Crystal record: RhCdIn (Imma)

This crystal was derived from RhIn2 (I4/mcm; itself a constructed crystal) by replacing 50% of the In by Cd in an ordered pattern.

r2SCAN: meta-GGA DFT (our DFT code), gave the structure
HSE06: hybrid DFT (our DFT code), relaxed for itself
PBEsol: plane-wave DFT (our DFT code), relaxed for itself
MACE-MPA-0: machine-learned potential, relaxed for itself

Computing times, on virtual CPUs of a shared AMD EPYC server
Method | k-points | One run
r2SCAN (our DFT code) | 9×9×9 | 92 s on 1 CPU
r2SCAN (VASP) | 9×9×9 | not given
PBEsol (our DFT code) | 9×9×9 | 47 s on 1 CPU
r2SCAN+rVV10 (our DFT code) | 9×9×9 | 44 s on 1 CPU
HSE03 (our DFT code) | 7×7×7 | 50 s on 6 CPUs
HSE06 (our DFT code) | 7×7×7 | 47 s on 6 CPUs
MACE-MPA-0 | n/a | under 1 s on 1 CPU
One run is the wall time to compute the 6-atom cell from scratch, at fixed geometry with those k-points, plus any analysis of its bands, orbitals and charges, which differs between methods.

HSE06 tends to make a metal's bands too wide and its moments too large, so a GGA is often nearer to measurement. The density of states is a broadened average over interpolated bands, and can be 20% or more from the value at the Fermi level itself.

data_RhCdIn
_symmetry_space_group_name_H-M 'Imma'
_symmetry_Int_Tables_number 74
_cell_length_a 6.002
_cell_length_b 6.47
_cell_length_c 6.457
_cell_angle_alpha 90
_cell_angle_beta 90
_cell_angle_gamma 90
loop_
_atom_site_label
_atom_site_fract_x
_atom_site_fract_y
_atom_site_fract_z
Rh1 0.25 0.25 0.75
In1 0 0 0
Cd1 0 0 0.5

At 0 K, r2SCAN finds no imaginary vibration at the zone centre. Its r2SCAN energy of mixing from RhIn2 and RhCd2 in the I4/mcm structure is −60 meV/atom.

Property | r2SCAN | HSE06 | PBEsol | MACE-MPA-0
Formation energy (eV/atom) | −0.363 | −0.439 | −0.277 | −0.292
Volume per atom (Å³) | 20.89 | 20.92 | 20.51 | 21.73
Bulk modulus (GPa) | n/a | 103 | 109 | 78
Density of states within 0.4 eV of E_F (states/eV per atom) | 0.33 | 0.27 | 0.35 | n/a
Shear modulus (GPa) | n/a | 48 | 50 | 41
Debye temperature from elasticity (K) | n/a | 283 | 287 | 263

It has no band gap in r2SCAN. It has none in HSE03 or HSE06 either.